Relaxed crystal structures

Sc3SeS2 (P63/mmc), relaxed in r2SCAN:
{"group": "P6_3/mmc", "cell": {"a": 3.717, "c": 18.581}, "sites": [["Sc", "2a", 0, 0, 0], ["Sc", "4f", "1/3", "2/3", 0.1569], ["Se", "2b", 0, 0, 0.25], ["S", "4f", "1/3", "2/3", 0.58]]}

Sc3SeS2 (Immm), relaxed in PBEsol:
{"group": "Immm", "cell": {"a": 3.694, "b": 5.23, "c": 11.126}, "sites": [["Sc", "2a", 0, 0, 0], ["Sc", "4i", 0, 0, 0.3194], ["Se", "2d", 0.5, 0, 0.5], ["S", "4j", 0.5, 0, 0.1628]]}

Sc3SeS2 (P63/mmc), relaxed in PBEsol:
{"group": "P6_3/mmc", "cell": {"a": 3.665, "c": 18.437}, "sites": [["Sc", "2a", 0, 0, 0], ["Sc", "4f", "1/3", "2/3", 0.1566], ["Se", "2b", 0, 0, 0.25], ["S", "4f", "1/3", "2/3", 0.5797]]}
